Relaxed structures from a DFT study of interstitial H in amorphous In-Ga-Zn oxide (In:Ga:Zn = 1:3:6)

They can include metastable forms and reference structures, such as a clean host or a free molecule. Learned potentials proposed many of the starting structures, and made any amorphous part.

A periodic cell (Ga21HIn7O84Zn42, charge -1), relaxed in r2SCAN:
155
Lattice="12.3828 0 0 0 12.3828 0 0 0 12.3828" pbc="T T T"
Zn 0.279 3.88 0.181
O 10.712 3.873 0.293
O 0.309 1.996 0.4
O 3.824 2.905 0.604
O 2.973 5.47 0.636
O 0.72 7.579 0.555
Ga 1.057 9.427 0.69
O 11.637 9.933 0.655
Ga 7.715 10.089 0.693
Ga 5.061 1.595 0.887
Zn 10.477 8.403 0.903
Zn 8.12 0.559 1.026
O 9.871 6.628 0.991
Zn 11.322 11.814 1.041
O 2.48 0.065 1.166
Ga 5.408 8.74 1.215
O 6.826 2.07 1.339
Zn 7.472 3.88 1.338
O 9.999 0.762 1.435
Zn 4.648 6.028 1.384
Ga 1.22 1.252 1.763
O 7.186 8.343 1.754
Zn 2.405 4.205 2.047
O 0.367 4.95 1.98
Zn 8.223 6.484 2.052
O 7.777 11.241 2.11
Zn 10.828 4.327 2.171
O 6.269 5.252 2.171
Ga 0.418 6.778 2.183
O 1.836 9.708 2.292
O 4.798 10.164 2.434
O 4.636 7.598 2.538
Zn 3.723 11.738 2.529
O 12.359 0.134 2.591
O 4.748 1.053 2.623
O 8.912 4.45 2.561
O 1.866 2.546 2.985
O 11.437 7.778 3.056
Zn 10.547 0.957 3.318
Zn 3.243 8.766 3.296
Zn 6.61 1.576 3.433
Zn 6.429 10.8 3.4
Zn 1.07 11.142 3.386
O 3.623 4.667 3.544
O 1.669 7.149 3.494
Zn 3.738 2.304 3.746
O 10.998 3 3.727
Zn 6.411 7.818 3.659
Ga 5.493 4.809 3.782
O 8.542 1.644 3.909
O 8.361 7.12 3.944
Ga 9.148 3.364 4.066
O 2.648 11.956 4.152
Ga 10.145 7.434 4.312
Zn 0.459 2.983 4.414
O 5.607 3.084 4.361
Zn 2.303 5.689 4.534
Zn 0.547 8.394 4.481
O 6.525 12.343 4.607
O 6.553 9.377 4.817
O 0.274 10.214 4.838
O 10.212 12.06 4.757
O 5.939 6.176 4.957
Zn 8.376 0.029 5.193
O 3.197 9.068 5.215
O 8.058 4.065 5.299
O 10.321 5.923 5.344
O 10.015 8.959 5.421
Ga 10.997 10.604 5.404
Ga 2.248 0.535 5.604
O 0.648 1.417 5.556
O 1.117 4.457 5.611
O 3.781 1.603 5.664
In 8.007 6.039 5.813
Zn 4.93 9.516 5.886
Zn 5.32 0.344 6.018
Zn 8.131 9.389 5.982
Zn 5.013 3.051 6.246
O 2.872 6.305 6.297
O 0.276 7.702 6.351
Zn 4.785 6.297 6.489
In 11.893 5.6 6.691
O 8.447 11.179 6.821
In 2.302 8.224 6.896
Zn 7.822 3.209 7.03
O 6.366 1.863 7.094
O 7.806 7.747 7.086
O 5.231 11.085 7.065
Zn 0.033 1.988 7.235
Ga 2.359 4.646 7.213
H 9.337 2.8 7.25
O 4.824 8.065 7.349
Zn 11.044 8.499 7.298
O 11.312 10.459 7.266
O 4.31 4.449 7.354
O 2.261 12.3 7.388
O 7.345 5.052 7.716
O 11.473 3.616 7.762
Zn 0.698 11.108 7.827
O 10.573 6.715 8.049
Zn 6.972 11.053 8.048
O 1.812 2.962 8.12
Zn 10.056 11.812 8.084
O 1.1 5.605 8.228
Ga 6.399 7.987 8.299
O 2.105 9.739 8.317
Zn 3.807 11.243 8.346
O 12.086 0.393 8.422
Ga 2.567 1.383 8.607
Zn 8.857 5.855 8.694
O 4.269 0.935 8.826
O 9.302 1.096 8.881
Ga 5.972 1.514 8.897
Ga 10.083 2.78 8.855
Zn 5.698 4.677 8.92
O 7.028 9.45 9.207
In 0.357 4.148 9.515
O 5.928 6.705 9.571
O 6.744 12.333 9.557
O 6.377 3.041 9.745
Zn 11.524 7.162 9.699
O 9.372 4.244 9.777
O 11.055 8.936 9.783
O 9.484 11.055 9.837
In 8.873 9.062 10.146
O 1.825 0.855 10.232
Ga 12.347 0.876 10.218
O 11.538 2.533 10.204
Zn 2.685 9.304 10.164
O 4.142 10.774 10.233
Ga 8.554 0.208 10.418
O 4.322 4.881 10.429
O 8.711 6.952 10.383
O 2.75 7.427 10.516
Ga 4.394 6.713 10.666
Zn 7.908 3.27 10.841
O 11.921 5.763 10.823
Zn 11.205 10.42 10.966
Ga 5.85 11.352 11.115
O 1.613 4.256 11.193
Zn 7.039 6.535 11.368
O 8.801 1.711 11.51
O 11.574 12.2 11.453
In 9.867 5.441 11.622
Zn 1.492 6.351 11.623
O 1.728 10.22 11.57
In 2.884 12.021 11.579
Ga 3.375 4.095 11.733
O 4.867 0.343 11.947
O 7.617 11.709 11.851
O 7.771 4.847 12.042
O 5.351 7.126 12.222
O 9.13 9.332 12.2
O 6.001 9.814 12.206
Zn 10.606 1.945 12.335

A periodic cell (Ga21HIn7O84Zn42, charge -1), relaxed in HSE06:
155
Lattice="12.3828 0 0 0 12.3828 0 0 0 12.3828" pbc="T T T"
Zn 0.268 3.876 0.164
O 10.704 3.869 0.29
O 0.308 1.998 0.41
O 3.829 2.911 0.592
O 2.98 5.471 0.63
O 0.722 7.581 0.56
Ga 1.057 9.426 0.692
O 11.642 9.936 0.664
Ga 7.713 10.1 0.681
Ga 5.056 1.601 0.888
Zn 10.466 8.412 0.894
Zn 8.121 0.561 1.02
O 9.855 6.64 0.965
Zn 11.343 11.83 1.044
O 2.476 0.072 1.163
Ga 5.42 8.757 1.22
O 6.819 2.07 1.339
Zn 7.467 3.884 1.343
O 9.999 0.762 1.438
Zn 4.654 6.051 1.371
Ga 1.225 1.26 1.766
O 7.191 8.353 1.752
O 0.371 4.947 1.966
Zn 2.408 4.217 2.052
Zn 8.236 6.479 2.055
O 7.779 11.24 2.098
Zn 10.836 4.294 2.169
O 6.261 5.252 2.172
Ga 0.42 6.769 2.178
O 1.835 9.712 2.29
O 4.801 10.176 2.426
O 4.64 7.615 2.526
Zn 3.714 11.745 2.533
O 12.368 0.143 2.592
O 4.745 1.056 2.617
O 8.918 4.444 2.563
O 1.87 2.55 2.986
O 11.427 7.743 3.058
Zn 10.539 0.955 3.319
Zn 3.243 8.773 3.293
Zn 6.608 1.584 3.438
Zn 6.436 10.801 3.393
Zn 1.071 11.145 3.392
O 3.615 4.687 3.547
O 1.662 7.145 3.489
Zn 3.739 2.295 3.746
O 11 3.001 3.735
Zn 6.416 7.819 3.654
Ga 5.479 4.815 3.775
O 8.544 1.652 3.918
O 8.362 7.106 3.945
Ga 9.151 3.365 4.068
O 2.642 11.959 4.164
Ga 10.14 7.418 4.319
Zn 0.466 2.98 4.423
O 5.598 3.097 4.357
Zn 0.52 8.383 4.462
Zn 2.3 5.704 4.551
O 6.529 12.346 4.6
O 6.555 9.376 4.81
O 0.256 10.203 4.82
O 10.207 12.05 4.753
O 5.936 6.167 4.955
Zn 8.377 0.033 5.197
O 3.209 9.059 5.218
O 8.078 4.065 5.31
O 10.323 5.927 5.364
O 10.018 8.953 5.41
Ga 10.993 10.601 5.402
Ga 2.253 0.539 5.615
O 0.662 1.427 5.572
O 1.115 4.464 5.623
O 3.786 1.595 5.659
In 7.995 6.03 5.806
Zn 4.942 9.508 5.901
Zn 5.334 0.342 6.018
Zn 8.132 9.379 5.974
Zn 5.005 3.044 6.244
O 2.861 6.318 6.318
O 0.28 7.694 6.336
Zn 4.774 6.302 6.482
In 11.892 5.595 6.698
O 8.441 11.169 6.818
In 2.286 8.236 6.872
Zn 7.824 3.215 7.04
O 6.362 1.867 7.096
O 7.815 7.731 7.069
O 5.235 11.087 7.07
Ga 2.351 4.649 7.219
Zn 0.043 1.989 7.254
H 9.347 2.794 7.259
O 4.297 4.45 7.342
O 4.854 8.057 7.345
Zn 11.043 8.487 7.262
O 11.313 10.453 7.258
O 2.264 12.304 7.397
O 7.35 5.06 7.712
O 11.475 3.618 7.77
Zn 0.698 11.104 7.835
O 10.583 6.717 8.044
O 1.813 2.961 8.134
Zn 6.975 11.042 8.06
Zn 10.05 11.797 8.089
O 1.089 5.597 8.229
Ga 6.419 7.962 8.292
O 2.097 9.721 8.307
O 12.097 0.388 8.432
Zn 3.819 11.265 8.352
Ga 2.56 1.382 8.622
Zn 8.869 5.845 8.695
O 4.264 0.952 8.827
O 9.314 1.094 8.886
Ga 5.968 1.514 8.894
Ga 10.093 2.776 8.865
Zn 5.687 4.671 8.914
O 7.055 9.422 9.191
In 0.352 4.158 9.518
O 5.929 6.694 9.567
O 6.737 12.336 9.556
O 6.382 3.039 9.731
Zn 11.508 7.166 9.698
O 9.378 4.237 9.782
O 11.036 8.937 9.813
O 9.464 11.052 9.837
In 8.876 9.053 10.145
O 1.826 0.839 10.242
Ga 12.35 0.873 10.223
O 11.557 2.534 10.196
Zn 2.682 9.308 10.159
O 4.14 10.787 10.236
Ga 8.547 0.209 10.411
O 4.321 4.882 10.434
O 8.717 6.947 10.382
O 2.766 7.432 10.519
Ga 4.402 6.71 10.667
Zn 7.907 3.269 10.835
O 11.91 5.762 10.82
Zn 11.152 10.424 11.002
Ga 5.841 11.365 11.125
O 1.61 4.266 11.189
Zn 7.043 6.52 11.356
O 8.797 1.706 11.502
O 11.563 12.21 11.453
In 9.866 5.434 11.624
Zn 1.507 6.361 11.627
O 1.752 10.216 11.587
In 2.882 12.016 11.588
Ga 3.368 4.1 11.732
O 7.605 11.718 11.845
O 4.855 0.343 11.956
O 7.777 4.839 12.042
O 5.362 7.133 12.211
O 9.134 9.358 12.189
O 6.002 9.821 12.204
Zn 10.599 1.939 12.335

A periodic cell (Ga21HIn7O84Zn42, charge -1), relaxed in r2SCAN:
155
Lattice="12.3828 0 0 0 12.3828 0 0 0 12.3828" pbc="T T T"
O 10.749 4.066 0.1
Zn 0.335 3.928 0.348
O 0.337 2.03 0.37
O 3.895 3.135 0.539
O 0.798 7.568 0.499
Ga 1.124 9.364 0.746
O 11.741 9.935 0.751
Ga 7.756 10.15 0.78
Ga 5.049 1.736 0.853
O 9.758 6.647 0.941
Zn 11.229 11.805 0.898
O 2.798 5.658 1.094
Zn 10.511 8.442 1.124
O 2.476 0.063 1.162
O 9.996 0.861 1.244
O 6.834 2.146 1.173
Zn 7.511 3.953 1.301
Ga 5.442 8.783 1.269
Zn 4.63 6.057 1.387
Zn 8.099 0.614 1.471
Ga 1.179 1.227 1.751
O 7.223 8.446 1.769
Zn 2.724 3.902 1.934
Zn 10.661 5.04 1.887
Ga 1.302 6.457 1.866
O 0.217 4.996 2.017
Zn 8.089 6.632 1.992
O 6.196 5.201 2.19
O 2.003 9.693 2.264
O 7.809 11.219 2.267
O 4.824 10.209 2.448
O 12.339 0.036 2.472
Zn 3.775 11.81 2.514
O 4.702 1.225 2.618
O 8.953 4.428 2.559
O 4.713 7.618 2.64
O 1.858 2.472 2.987
O 11.093 7.861 2.985
Zn 10.676 0.903 3.193
Zn 1.089 11.086 3.301
Zn 3.292 8.767 3.416
Zn 6.488 1.625 3.489
O 1.754 7.157 3.489
Zn 6.412 10.699 3.502
O 8.437 1.574 3.581
O 3.572 4.461 3.677
O 11.064 2.739 3.777
Ga 5.408 4.753 3.793
Ga 9.293 3.21 3.912
Zn 6.307 7.72 3.865
Zn 3.666 2.292 3.957
O 8.163 6.957 3.962
Zn 0.265 8.261 4.098
O 2.61 12.021 4.062
Ga 9.929 7.412 4.289
Zn 0.471 2.862 4.452
O 5.644 3.083 4.542
Zn 2.238 5.614 4.534
O 10.159 12.015 4.575
O 6.444 12.335 4.58
O 0.198 10.1 4.659
O 6.496 9.317 4.964
Zn 8.343 12.346 4.981
O 5.895 6.02 5.056
O 3.24 9.114 5.314
Ga 10.948 10.574 5.251
O 10.167 5.948 5.383
O 9.845 8.977 5.351
O 8.496 3.713 5.456
O 1.078 4.399 5.632
Ga 2.136 0.177 5.706
O 0.731 1.34 5.685
O 3.699 1.381 5.813
In 7.979 5.703 5.819
O 0.122 7.59 5.991
Zn 5.467 0.298 6.148
Zn 8.084 9.406 6.054
Zn 4.902 9.541 6.149
O 2.843 6.327 6.252
Zn 5.638 3.47 6.445
In 11.818 5.552 6.622
Zn 4.728 6.305 6.603
H 3.627 1.847 6.666
In 2.009 8.207 6.691
O 8.372 11.253 6.733
Zn 10.974 8.493 7.013
Zn 8.123 2.765 7.058
O 11.167 10.446 7.119
O 6.389 1.738 7.151
Ga 2.31 4.668 7.219
O 2.206 11.515 7.203
Zn 0.111 2.03 7.34
O 7.964 7.354 7.26
O 5.278 11.111 7.258
O 4.205 4.425 7.414
O 5.011 8.019 7.436
O 7 4.561 7.464
O 11.414 3.679 7.788
Zn 0.503 10.94 7.857
Zn 9.993 12.03 7.888
O 9.313 1.629 8.012
O 10.795 6.886 8.018
O 1.739 3.03 8.222
O 1.078 5.734 8.175
Zn 7.076 11.074 8.176
O 11.947 0.346 8.366
Ga 6.558 7.914 8.393
Zn 3.741 11.576 8.397
O 1.313 9.04 8.498
O 4.103 1.149 8.573
Zn 9.066 6.264 8.636
Ga 5.863 1.53 8.929
Zn 5.621 4.674 9.007
Ga 10.145 2.865 9.079
O 7.271 9.403 9.167
Zn 12.197 7.569 9.272
Ga 2.83 2.12 9.487
In 0.33 4.321 9.535
O 9.315 4.485 9.584
O 9.254 11.354 9.584
O 6.643 -0.001 9.676
O 6.015 6.677 9.672
O 6.232 3.003 9.88
O 11.164 9.075 9.901
Zn 2.614 9.337 9.996
O 1.786 0.657 10.11
Ga 12.329 0.823 10.126
O 11.657 2.558 10.196
In 9.117 9.299 10.24
O 4.009 10.822 10.208
O 8.754 7.161 10.406
Ga 8.454 0.251 10.573
O 4.354 4.973 10.569
O 11.952 6.09 10.567
O 2.847 7.536 10.58
Zn 7.857 3.493 10.719
O 9.098 1.945 10.812
Ga 4.448 6.764 10.757
Zn 11.917 10.303 11.052
Ga 3.309 3.629 11.217
Ga 5.829 11.472 11.246
O 1.579 4.48 11.296
In 9.974 5.682 11.415
Zn 1.436 6.458 11.392
Zn 7.115 6.644 11.396
O 11.554 12.144 11.351
O 1.574 10.18 11.501
In 2.786 11.978 11.59
O 4.759 0.425 11.959
O 7.825 4.933 12.011
O 7.603 11.937 12.045
O 6.041 9.919 12.242
Zn 10.632 2.126 12.276
O 5.385 7.219 12.32
O 9.216 9.489 12.32

A periodic cell (Ga21HIn7O84Zn42, charge -1), relaxed in HSE06:
155
Lattice="12.3828 0 0 0 12.3828 0 0 0 12.3828" pbc="T T T"
O 10.739 4.066 0.105
Zn 0.322 3.929 0.333
O 0.327 2.033 0.375
O 3.894 3.123 0.535
O 0.829 7.567 0.504
Ga 1.132 9.361 0.749
O 11.752 9.932 0.758
Ga 7.764 10.139 0.766
Ga 5.039 1.726 0.859
O 9.77 6.649 0.944
Zn 11.247 11.818 0.893
O 2.46 0.062 1.134
O 2.81 5.649 1.101
Zn 10.503 8.454 1.137
O 6.819 2.137 1.218
O 9.997 0.863 1.252
Zn 7.502 3.955 1.319
Ga 5.456 8.784 1.259
Zn 8.105 0.601 1.445
Zn 4.639 6.074 1.39
Ga 1.182 1.232 1.743
O 7.234 8.441 1.744
Zn 2.75 3.895 1.942
Zn 10.663 5.038 1.888
Ga 1.317 6.445 1.861
O 0.222 4.998 2.004
Zn 8.117 6.643 2.011
O 6.175 5.185 2.205
O 7.813 11.21 2.244
O 2.009 9.7 2.261
O 4.821 10.22 2.394
O 12.346 0.044 2.464
Zn 3.74 11.802 2.497
O 4.679 1.212 2.611
O 8.954 4.435 2.573
O 4.723 7.636 2.64
O 1.859 2.468 2.983
O 11.043 7.875 3.011
Zn 10.685 0.916 3.186
Zn 1.08 11.085 3.299
Zn 3.282 8.759 3.418
Zn 6.479 1.635 3.467
O 1.74 7.153 3.484
Zn 6.384 10.734 3.452
O 8.438 1.605 3.6
O 3.562 4.462 3.69
O 11.063 2.745 3.787
Ga 5.393 4.744 3.804
Ga 9.302 3.229 3.931
Zn 6.299 7.705 3.881
Zn 3.661 2.271 3.962
O 8.149 6.953 3.98
Zn 0.239 8.246 4.088
O 2.597 12.019 4.063
Ga 9.901 7.42 4.327
Zn 0.474 2.865 4.455
O 5.626 3.073 4.537
Zn 2.233 5.621 4.546
O 10.156 11.997 4.538
O 0.19 10.089 4.645
O 6.451 12.343 4.553
O 6.472 9.343 4.924
Zn 8.362 0.07 4.965
O 5.889 6.004 5.061
Ga 10.96 10.587 5.243
O 3.24 9.095 5.323
O 10.164 5.959 5.403
O 9.817 9.006 5.361
O 8.519 3.715 5.482
O 1.064 4.412 5.642
Ga 2.137 0.18 5.705
O 0.744 1.353 5.696
O 3.708 1.357 5.821
In 7.962 5.674 5.835
Zn 8.08 9.649 5.87
O 0.109 7.598 5.986
Zn 5.495 0.27 6.137
Zn 4.903 9.515 6.166
O 2.828 6.336 6.264
Zn 5.596 3.429 6.446
In 11.814 5.567 6.633
Zn 4.714 6.286 6.608
H 3.646 1.791 6.687
In 1.987 8.206 6.678
O 8.359 11.367 6.721
Zn 10.954 8.508 7.008
Zn 8.094 2.774 7.09
O 11.165 10.467 7.103
O 6.379 1.71 7.16
Ga 2.292 4.668 7.22
O 2.204 11.523 7.198
O 7.986 7.178 7.326
O 5.293 11.095 7.259
Zn 0.12 2.038 7.353
O 4.174 4.416 7.406
O 5.07 7.99 7.418
O 6.947 4.496 7.455
O 11.421 3.699 7.799
Zn 0.502 10.947 7.855
Zn 10.002 12.059 7.899
O 9.324 1.657 8.02
O 10.818 6.904 8.023
O 1.729 3.035 8.236
O 1.073 5.729 8.177
Zn 7.095 11.063 8.194
O 11.953 0.354 8.38
Ga 6.608 7.86 8.374
Zn 3.752 11.58 8.384
O 1.324 9.043 8.48
O 4.095 1.154 8.573
Zn 9.11 6.241 8.668
Ga 5.855 1.518 8.934
Zn 5.611 4.648 9.009
Ga 10.163 2.878 9.08
O 7.343 9.36 9.098
Zn 12.186 7.574 9.287
Ga 2.824 2.121 9.487
In 0.333 4.332 9.538
O 9.325 4.476 9.607
O 9.225 11.351 9.568
O 6.02 6.672 9.68
O 6.632 12.372 9.687
O 6.236 2.981 9.889
O 11.167 9.099 9.892
Zn 2.61 9.329 9.996
O 1.783 0.668 10.13
Ga 12.331 0.833 10.138
O 11.667 2.568 10.192
In 9.131 9.289 10.235
O 3.992 10.823 10.201
O 8.779 7.156 10.437
Ga 8.454 0.248 10.569
O 4.359 4.974 10.575
O 11.954 6.087 10.577
O 2.861 7.528 10.568
Zn 7.864 3.483 10.723
O 9.099 1.932 10.822
Ga 4.46 6.763 10.752
Zn 11.919 10.299 11.076
Ga 3.312 3.634 11.22
O 1.58 4.48 11.294
Ga 5.836 11.481 11.261
O 11.543 12.145 11.343
In 9.978 5.678 11.432
Zn 1.451 6.456 11.392
Zn 7.122 6.627 11.389
O 1.577 10.175 11.507
In 2.788 11.97 11.577
O 4.755 0.413 11.97
O 7.823 4.92 12.023
O 7.605 11.945 12.04
O 6.061 9.914 12.219
Zn 10.626 2.126 12.281
O 5.382 7.226 12.318
O 9.228 9.503 12.304

A periodic cell (Ga21In7O84Zn42), relaxed in r2SCAN:
154
Lattice="12.3828 0 0 0 12.3828 0 0 0 12.3828" pbc="T T T"
Zn 0.239 3.829 0.266
O 10.654 3.928 0.251
O 0.278 1.936 0.356
O 1.001 7.539 0.38
O 3.76 2.953 0.569
Ga 1.151 9.363 0.716
O 11.741 9.83 0.672
Ga 5.099 1.69 0.804
Ga 7.739 10.106 0.794
O 6.885 2.145 0.944
O 2.916 5.465 0.938
Zn 11.222 11.699 0.917
O 9.816 6.572 0.995
O 2.464 0.032 1.14
Zn 10.496 8.387 1.138
O 9.963 0.723 1.286
Ga 5.415 8.771 1.262
Zn 7.492 3.914 1.38
Zn 4.713 6.06 1.388
Zn 8.05 0.577 1.475
Ga 1.143 1.162 1.737
Ga 1.379 6.396 1.739
O 7.187 8.356 1.765
O 0.327 4.918 1.933
Zn 10.715 4.931 1.994
Zn 8.135 6.558 2.035
Zn 2.663 3.828 2.069
O 6.183 5.157 2.231
O 1.957 9.7 2.27
O 7.773 11.182 2.279
O 4.789 10.195 2.454
Zn 3.741 11.797 2.501
O 12.314 12.359 2.486
O 4.793 1.168 2.569
O 8.914 4.474 2.604
O 4.67 7.601 2.595
O 1.822 2.381 3.018
O 11.14 7.877 2.99
Zn 10.65 0.89 3.209
O 1.752 7.106 3.38
Zn 3.293 8.795 3.376
Zn 1.099 11.088 3.378
O 8.415 1.573 3.538
Zn 6.368 10.731 3.518
Zn 6.491 1.588 3.584
O 11.008 2.792 3.691
O 3.552 4.502 3.685
Ga 5.398 4.748 3.847
Zn 6.336 7.738 3.802
Zn 3.702 2.182 3.882
Ga 9.225 3.218 3.942
O 8.198 7.002 3.975
Zn 0.316 8.237 4.119
O 2.618 12.038 4.123
Ga 9.971 7.441 4.294
Zn 0.403 2.953 4.403
O 5.635 3.073 4.522
Zn 2.209 5.649 4.541
O 0.215 10.068 4.7
O 10.168 12.04 4.651
O 6.447 12.328 4.671
O 6.486 9.325 4.908
Zn 8.336 12.282 5.046
O 5.903 6.05 5.055
O 10.218 5.915 5.301
O 3.217 9.126 5.259
Ga 10.965 10.566 5.281
O 9.887 8.977 5.387
O 8.406 3.736 5.463
Ga 2.182 0.528 5.641
O 0.582 1.406 5.61
O 1.042 4.436 5.615
O 3.745 1.57 5.765
In 7.999 5.763 5.8
O 0.154 7.621 6.11
Zn 8.064 9.306 6.078
Zn 4.91 9.502 6.059
Zn 5.323 0.322 6.158
O 2.815 6.338 6.275
Zn 4.981 3.054 6.376
In 11.786 5.561 6.643
Zn 4.723 6.338 6.561
In 2.069 8.259 6.735
O 8.369 11.176 6.764
Zn 7.977 2.873 7.112
O 7.813 7.566 7.097
Zn 10.977 8.496 7.091
O 11.248 10.469 7.149
O 6.273 1.81 7.214
Zn 12.129 2.002 7.187
Ga 2.299 4.688 7.215
O 5.235 11.077 7.202
O 4.244 4.483 7.418
O 4.882 8.05 7.446
O 2.173 12.285 7.422
O 7.392 4.822 7.707
O 11.302 3.649 7.8
Zn 0.572 11.119 7.807
O 10.502 6.781 7.939
Zn 9.947 11.98 7.895
O 9.226 1.628 7.981
O 1.742 3.016 8.148
O 1.022 5.648 8.205
Zn 7.031 11.056 8.153
Ga 6.48 7.96 8.341
O 1.941 9.703 8.254
O 11.892 0.404 8.404
Zn 3.755 11.297 8.39
Ga 2.457 1.413 8.584
Zn 8.782 5.943 8.631
O 4.144 0.937 8.912
Zn 5.711 4.656 8.918
Ga 5.847 1.513 9.011
Ga 10.03 2.771 9.163
O 7.133 9.415 9.242
In 0.309 4.155 9.467
O 5.984 6.65 9.598
Zn 11.355 7.256 9.569
O 9.264 11.282 9.596
O 6.671 12.35 9.675
O 9.281 4.349 9.782
O 11.091 9.068 9.79
O 6.222 3.034 9.879
Zn 2.65 9.327 10.051
O 1.716 0.815 10.19
Ga 12.252 0.82 10.208
O 11.578 2.538 10.244
In 9.003 9.261 10.251
O 4.072 10.768 10.283
O 8.752 7.079 10.368
O 2.782 7.46 10.359
O 4.281 4.938 10.517
Ga 8.431 0.153 10.589
Ga 4.417 6.762 10.636
O 11.831 5.851 10.672
O 9.064 1.842 10.852
Zn 7.776 3.36 10.897
Zn 11.899 10.233 11.006
Zn 1.286 6.49 11.126
O 1.514 4.412 11.236
Ga 5.8 11.384 11.215
Zn 7.069 6.643 11.362
O 11.502 12.057 11.357
In 9.818 5.5 11.546
O 1.569 10.204 11.466
In 2.814 12.045 11.539
Ga 3.253 4.216 11.768
O 4.786 0.376 11.953
O 7.719 4.93 12.071
O 7.584 11.835 12.052
O 5.309 7.186 12.237
O 9.183 9.397 12.328
O 6.034 9.855 12.253
Zn 10.548 2.015 12.359
